Relaxed crystal structures

LaMnNi2 (P4/mmm), relaxed in r2SCAN:
{"group": "P4/mmm", "cell": {"a": 3.646, "c": 11.218}, "sites": [["La", "2g", 0, 0, 0.3417], ["Mn", "1a", 0, 0, 0], ["Mn", "1c", 0.5, 0.5, 0], ["Ni", "4i", 0, 0.5, 0.158]]}

LaMnNi2 (R-3m), relaxed in r2SCAN:
{"group": "R-3m", "cell": {"a": 5.269, "c": 24.498}, "sites": [["La", "3a", 0, 0, 0], ["La", "6c", 0, 0, 0.1372], ["Mn", "3b", 0, 0, 0.5], ["Mn", "6c", 0, 0, 0.3336], ["Ni", "18h", 0.5002, 0.4998, 0.0818]]}

LaMnNi2 (Cmcm), relaxed in r2SCAN:
{"group": "Cmcm", "cell": {"a": 3.993, "b": 18.156, "c": 3.986}, "sites": [["La", "4c", 0, 0.096, 0.25], ["Mn", "4c", 0, 0.7499, 0.25], ["Ni", "4c", 0, 0.333, 0.25], ["Ni", "4c", 0, 0.4643, 0.25]]}

LaMnNi2 (Pmmn), relaxed in r2SCAN:
{"group": "Pmmn", "origin": 2, "cell": {"a": 4.006, "b": 4.075, "c": 87.026}, "sites": [["La", "2a", 0.75, 0.75, 0.0152], ["Ni", "2a", 0.25, 0.25, 0.0233], ["Ni", "2b", 0.25, 0.75, 0.0418], ["La", "2b", 0.75, 0.25, 0.0499], ["La", "2b", 0.25, 0.75, 0.0803], ["Ni", "2b", 0.75, 0.25, 0.0884], ["Ni", "2a", 0.75, 0.75, 0.1068], ["La", "2a", 0.25, 0.25, 0.115], ["La", "2a", 0.75, 0.75, 0.1454], ["Ni", "2a", 0.25, 0.25, 0.1536], ["Ni", "2b", 0.25, 0.75, 0.172], ["La", "2b", 0.75, 0.25, 0.1802], ["La", "2b", 0.25, 0.75, 0.2105], ["Ni", "2b", 0.75, 0.25, 0.2186], ["Ni", "2a", 0.75, 0.75, 0.237], ["La", "2a", 0.25, 0.25, 0.2453], ["La", "2a", 0.75, 0.75, 0.2752], ["Ni", "2a", 0.25, 0.25, 0.2834], ["Ni", "2b", 0.25, 0.75, 0.2994], ["La", "2b", 0.75, 0.25, 0.3125], ["Ni", "2b", 0.25, 0.75, 0.327], ["Mn", "2a", 0.25, 0.25, 0.3439], ["Mn", "2a", 0.75, 0.75, 0.3439], ["Ni", "2b", 0.25, 0.75, 0.3613], ["Ni", "2b", 0.75, 0.25, 0.3615], ["Mn", "2a", 0.25, 0.25, 0.3786], ["Mn", "2a", 0.75, 0.75, 0.3786], ["Ni", "2b", 0.25, 0.75, 0.3959], ["Ni", "2b", 0.75, 0.25, 0.3959], ["Mn", "2a", 0.25, 0.25, 0.4132], ["Mn", "2a", 0.75, 0.75, 0.4132], ["Ni", "2b", 0.25, 0.75, 0.4305], ["Ni", "2b", 0.75, 0.25, 0.4305], ["Mn", "2a", 0.25, 0.25, 0.4479], ["Mn", "2a", 0.75, 0.75, 0.4479], ["Ni", "2b", 0.25, 0.75, 0.4652], ["Ni", "2b", 0.75, 0.25, 0.4652], ["Mn", "2a", 0.25, 0.25, 0.4826], ["Mn", "2a", 0.75, 0.75, 0.4826], ["Ni", "2b", 0.25, 0.75, 0.5]]}

LaMnNi2 (P63/mmc), relaxed in r2SCAN:
{"group": "P6_3/mmc", "cell": {"a": 4.204, "c": 9.649}, "sites": [["La", "2c", "1/3", "2/3", 0.25], ["Mn", "2a", 0, 0, 0], ["Ni", "4f", "1/3", "2/3", 0.5423]]}

LaMnNi2 (R-3m), relaxed in r2SCAN:
{"group": "R-3m", "cell": {"a": 4.192, "c": 14.534}, "sites": [["La", "3a", 0, 0, 0], ["Mn", "3b", 0, 0, 0.5], ["Ni", "6c", 0, 0, 0.1957]]}

LaMnNi2 (Cmcm), relaxed in r2SCAN:
{"group": "Cmcm", "cell": {"a": 4.147, "b": 17.017, "c": 4.116}, "sites": [["La", "4c", 0, 0.1025, 0.25], ["Ni", "4c", 0, 0.7508, 0.25], ["Mn", "4c", 0, 0.3239, 0.25], ["Ni", "4c", 0, 0.4678, 0.25]]}

LaMnNi2 (P2/c), relaxed in r2SCAN:
{"group": "P2/c", "cell": {"a": 4.218, "b": 5.346, "c": 7.757, "beta": 122.1}, "sites": [["La", "2e", 0, 0.1417, 0.25], ["Mn", "2f", 0.5, 0.6375, 0.25], ["Ni", "4g", 0.1883, 0.3811, 0.9414]]}

LaMnNi2 (P-4m2), relaxed in r2SCAN:
{"group": "P-4m2", "cell": {"a": 4.03, "c": 87.735}, "sites": [["La", "2g", 0, 0.5, 0.0152], ["Ni", "2g", 0.5, 0, 0.0239], ["Ni", "2f", 0.5, 0.5, 0.0415], ["La", "2e", 0, 0, 0.0501], ["La", "2f", 0.5, 0.5, 0.0806], ["Ni", "2e", 0, 0, 0.0893], ["Ni", "2g", 0.5, 0, 0.1068], ["La", "2g", 0, 0.5, 0.1155], ["La", "2g", 0.5, 0, 0.146], ["Ni", "2g", 0, 0.5, 0.1546], ["Ni", "2e", 0, 0, 0.1723], ["La", "2f", 0.5, 0.5, 0.1809], ["La", "2e", 0, 0, 0.2114], ["Ni", "2f", 0.5, 0.5, 0.22], ["Ni", "2g", 0, 0.5, 0.2376], ["La", "2g", 0.5, 0, 0.2463], ["La", "2g", 0, 0.5, 0.2762], ["Ni", "2g", 0.5, 0, 0.2842], ["Ni", "2f", 0.5, 0.5, 0.3002], ["La", "2e", 0, 0, 0.3134], ["Ni", "2f", 0.5, 0.5, 0.3277], ["Mn", "2g", 0, 0.5, 0.3446], ["Mn", "2g", 0.5, 0, 0.3446], ["Ni", "2f", 0.5, 0.5, 0.3619], ["Ni", "2e", 0, 0, 0.3621], ["Mn", "2g", 0, 0.5, 0.3792], ["Mn", "2g", 0.5, 0, 0.3792], ["Ni", "2f", 0.5, 0.5, 0.3964], ["Ni", "2e", 0, 0, 0.3964], ["Mn", "2g", 0, 0.5, 0.4137], ["Mn", "2g", 0.5, 0, 0.4136], ["Ni", "2f", 0.5, 0.5, 0.4309], ["Ni", "2e", 0, 0, 0.4308], ["Mn", "2g", 0, 0.5, 0.4482], ["Mn", "2g", 0.5, 0, 0.4482], ["Ni", "2f", 0.5, 0.5, 0.4654], ["Ni", "2e", 0, 0, 0.4654], ["Mn", "2g", 0, 0.5, 0.4827], ["Mn", "2g", 0.5, 0, 0.4827], ["Ni", "1c", 0.5, 0.5, 0.5], ["Ni", "1d", 0, 0, 0.5]]}
